Relaxed structures from a DFT study of CH3NCH2 adsorbed on Sc/Si-terminated ScSi(010) (axes c < a < b)

They can include metastable forms and reference structures, such as a clean host or a free molecule. Learned potentials proposed many of the starting structures, and made any amorphous part.

A slab (C2H5NSc32Si32), relaxed in rev-vdW-DF2 with the first 32 atoms held:
72
Lattice="10.8048 0 0 -0.896 10.7675 0 0 0 25" pbc="T T F"
Sc 0.619 0.673 6
Sc 6.022 0.673 6
Sc 3.096 3.365 6
Sc 8.499 3.365 6
Sc 0.171 6.057 6
Sc 5.574 6.057 6
Sc 2.648 8.749 6
Sc 8.051 8.749 6
Si 3.321 0.673 6.562
Si 8.723 0.673 6.562
Si 0.395 3.365 6.562
Si 5.798 3.365 6.562
Si 2.873 6.057 6.562
Si 8.275 6.057 6.562
Si -0.053 8.749 6.562
Si 5.35 8.749 6.562
Si 4.559 2.019 8.182
Si 9.961 2.019 8.182
Si 1.634 4.711 8.182
Si 7.036 4.711 8.182
Si 4.111 7.403 8.182
Si 9.514 7.403 8.182
Si 1.186 10.095 8.182
Si 6.588 10.095 8.182
Sc 1.858 2.019 8.744
Sc 7.26 2.019 8.744
Sc 4.335 4.711 8.744
Sc 9.738 4.711 8.744
Sc 1.41 7.403 8.744
Sc 6.812 7.403 8.744
Sc 3.887 10.095 8.744
Sc 9.289 10.095 8.744
Sc 4.559 2.019 10.938
Sc 9.96 2.016 10.933
Sc 1.647 4.699 10.923
Sc 4.108 7.401 10.933
Sc 9.511 7.4 10.942
Sc 1.177 10.085 10.95
Sc 6.575 10.108 10.923
Sc 7.047 4.723 10.956
Si 1.855 2 11.502
Si 7.261 2.035 11.505
Si 4.351 4.713 11.505
Si 9.742 4.706 11.497
Si 1.413 7.399 11.501
Si 6.806 7.407 11.497
Si 3.868 10.091 11.502
Si 9.285 10.098 11.501
Si 0.222 6.005 13.073
Si 7.994 8.795 13.073
Si 0.616 0.641 13.157
Si 6.01 0.682 13.161
Si 3.106 3.354 13.161
Si 8.504 3.391 13.171
Si 5.599 6.064 13.171
Si 2.616 8.743 13.157
Sc 3.311 0.663 13.595
Sc 8.709 0.688 13.581
Sc 0.409 3.344 13.572
Sc 5.804 3.372 13.595
Sc 2.888 6.045 13.58
Sc 5.327 8.761 13.572
Sc 8.389 6.182 13.746
Sc -0.202 8.588 13.889
C 9.352 7.231 15.481
H 9.635 6.187 15.825
H 8.285 7.425 15.817
N -0.532 8.239 15.833
C -0.291 8.511 17.228
H 0.45 9.319 17.335
H 0.096 7.617 17.76
H 9.587 8.822 17.752

A slab (C2H5NSc32Si32), relaxed in rev-vdW-DF2 with the first 32 atoms held:
72
Lattice="10.8048 0 0 -0.896 10.7675 0 0 0 25" pbc="T T F"
Sc 0.619 0.673 6
Sc 6.022 0.673 6
Sc 3.096 3.365 6
Sc 8.499 3.365 6
Sc 0.171 6.057 6
Sc 5.574 6.057 6
Sc 2.648 8.749 6
Sc 8.051 8.749 6
Si 3.321 0.673 6.562
Si 8.723 0.673 6.562
Si 0.395 3.365 6.562
Si 5.798 3.365 6.562
Si 2.873 6.057 6.562
Si 8.275 6.057 6.562
Si -0.053 8.749 6.562
Si 5.35 8.749 6.562
Si 4.559 2.019 8.182
Si 9.961 2.019 8.182
Si 1.634 4.711 8.182
Si 7.036 4.711 8.182
Si 4.111 7.403 8.182
Si 9.514 7.403 8.182
Si 1.186 10.095 8.182
Si 6.588 10.095 8.182
Sc 1.858 2.019 8.744
Sc 7.26 2.019 8.744
Sc 4.335 4.711 8.744
Sc 9.738 4.711 8.744
Sc 1.41 7.403 8.744
Sc 6.812 7.403 8.744
Sc 3.887 10.095 8.744
Sc 9.289 10.095 8.744
Sc 4.562 2.021 10.938
Sc 9.965 2.02 10.936
Sc 1.648 4.701 10.921
Sc 4.11 7.404 10.933
Sc 9.512 7.403 10.947
Sc 6.574 10.109 10.921
Sc 7.048 4.721 10.952
Sc 1.177 10.086 10.953
Si 1.861 2.002 11.505
Si 7.265 2.039 11.506
Si 4.357 4.715 11.502
Si 9.745 4.706 11.495
Si 1.412 7.405 11.5
Si 6.807 7.404 11.493
Si 3.87 10.095 11.503
Si 9.289 10.101 11.497
Si 0.225 6.006 13.059
Si 7.988 8.807 13.051
Si 0.613 0.643 13.173
Si 6.011 0.688 13.162
Si 3.114 3.355 13.157
Si 8.509 3.407 13.168
Si 5.61 6.069 13.159
Si 2.611 8.743 13.167
Sc 3.314 0.666 13.595
Sc 8.71 0.698 13.575
Sc 0.415 3.354 13.576
Sc 5.813 3.382 13.601
Sc 2.895 6.042 13.566
Sc 5.322 8.763 13.573
Sc -0.215 8.608 13.823
Sc 8.435 6.219 13.867
N 9.689 7.639 15.464
H 0.998 7.657 15.742
C 8.498 7.043 15.975
H 7.64 7.736 15.988
H 0.215 6.14 16.244
C 0.074 7.244 16.208
H 8.613 6.524 16.937
H 0.035 7.631 17.242

A slab (C2H5NSc32Si32), relaxed in rev-vdW-DF2 with the first 32 atoms held:
72
Lattice="10.8048 0 0 -0.896 10.7675 0 0 0 25" pbc="T T F"
Sc 0.619 0.673 6
Sc 6.022 0.673 6
Sc 3.096 3.365 6
Sc 8.499 3.365 6
Sc 0.171 6.057 6
Sc 5.574 6.057 6
Sc 2.648 8.749 6
Sc 8.051 8.749 6
Si 3.321 0.673 6.562
Si 8.723 0.673 6.562
Si 0.395 3.365 6.562
Si 5.798 3.365 6.562
Si 2.873 6.057 6.562
Si 8.275 6.057 6.562
Si -0.053 8.749 6.562
Si 5.35 8.749 6.562
Si 4.559 2.019 8.182
Si 9.961 2.019 8.182
Si 1.634 4.711 8.182
Si 7.036 4.711 8.182
Si 4.111 7.403 8.182
Si 9.514 7.403 8.182
Si 1.186 10.095 8.182
Si 6.588 10.095 8.182
Sc 1.858 2.019 8.744
Sc 7.26 2.019 8.744
Sc 4.335 4.711 8.744
Sc 9.738 4.711 8.744
Sc 1.41 7.403 8.744
Sc 6.812 7.403 8.744
Sc 3.887 10.095 8.744
Sc 9.289 10.095 8.744
Sc 4.575 2.027 10.936
Sc 9.996 2.02 10.936
Sc 1.636 4.676 10.936
Sc 7.031 4.749 10.941
Sc 4.097 7.387 10.929
Sc 9.476 7.405 10.941
Sc 1.179 10.078 10.935
Sc 6.602 10.111 10.93
Si 7.285 2.045 11.45
Si 1.387 7.376 11.45
Si 1.886 1.993 11.538
Si 4.335 4.709 11.515
Si 9.735 4.713 11.486
Si 6.78 7.433 11.545
Si 3.894 10.089 11.505
Si 9.291 10.095 11.515
Si 6.098 0.746 13.059
Si 8.502 3.373 13.144
Si 0.163 6.053 13.144
Si 2.582 8.666 13.057
Si 0.65 0.664 13.177
Si 3.107 3.335 13.177
Si 5.558 6.082 13.194
Si 8.025 8.763 13.195
Sc 8.74 0.694 13.574
Sc 0.385 3.374 13.579
Sc 5.808 3.369 13.584
Sc 2.853 6.038 13.573
Sc 8.278 6.054 13.584
Sc -0.055 8.738 13.584
Sc 5.235 8.854 13.73
Sc 3.462 0.541 13.812
C 4.057 9.933 15.322
H 3.869 8.854 15.64
H 5.117 10.208 15.64
N 3.966 0.073 15.716
C 3.728 0.281 17.126
H 2.92 1.014 17.27
H 4.635 0.658 17.642
H 2.54 10.107 17.632

A slab (C2H5NSc32Si32), relaxed in rev-vdW-DF2 with the first 32 atoms held:
72
Lattice="10.8048 0 0 -0.896 10.7675 0 0 0 25" pbc="T T F"
Sc 0.619 0.673 6
Sc 6.022 0.673 6
Sc 3.096 3.365 6
Sc 8.499 3.365 6
Sc 0.171 6.057 6
Sc 5.574 6.057 6
Sc 2.648 8.749 6
Sc 8.051 8.749 6
Si 3.321 0.673 6.562
Si 8.723 0.673 6.562
Si 0.395 3.365 6.562
Si 5.798 3.365 6.562
Si 2.873 6.057 6.562
Si 8.275 6.057 6.562
Si -0.053 8.749 6.562
Si 5.35 8.749 6.562
Si 4.559 2.019 8.182
Si 9.961 2.019 8.182
Si 1.634 4.711 8.182
Si 7.036 4.711 8.182
Si 4.111 7.403 8.182
Si 9.514 7.403 8.182
Si 1.186 10.095 8.182
Si 6.588 10.095 8.182
Sc 1.858 2.019 8.744
Sc 7.26 2.019 8.744
Sc 4.335 4.711 8.744
Sc 9.738 4.711 8.744
Sc 1.41 7.403 8.744
Sc 6.812 7.403 8.744
Sc 3.887 10.095 8.744
Sc 9.289 10.095 8.744
Sc 4.558 2.015 10.936
Sc 9.961 2.02 10.947
Sc 7.021 4.724 10.921
Sc 4.11 7.4 10.938
Sc 9.512 7.403 10.933
Sc 1.197 10.081 10.921
Sc 1.625 4.698 10.952
Sc 6.596 10.105 10.953
Si 1.864 2.013 11.495
Si 7.253 2.019 11.497
Si 4.315 4.704 11.506
Si 9.736 4.716 11.493
Si 1.407 7.38 11.502
Si 6.811 7.42 11.503
Si 3.905 10.093 11.505
Si 9.288 10.092 11.499
Si 0.675 0.624 13.059
Si 8.434 3.423 13.051
Si 6.052 0.682 13.173
Si 3.055 3.352 13.168
Si 0.163 6.02 13.159
Si 5.559 6.066 13.162
Si 2.66 8.732 13.158
Si 8.054 8.787 13.168
Sc 3.334 0.655 13.575
Sc 5.771 3.375 13.575
Sc 2.857 6.04 13.601
Sc 8.259 6.083 13.573
Sc -0.035 8.727 13.566
Sc 5.356 8.756 13.595
Sc 8.85 0.847 13.824
Sc 0.245 3.192 13.868
N 9.737 1.83 15.465
H 8.999 10.489 15.735
C 10.233 3.066 15.975
H 9.468 3.862 15.997
H 0.534 0.622 16.247
C 10.226 0.676 16.207
H -0.038 2.994 16.933
H 9.832 0.678 17.24
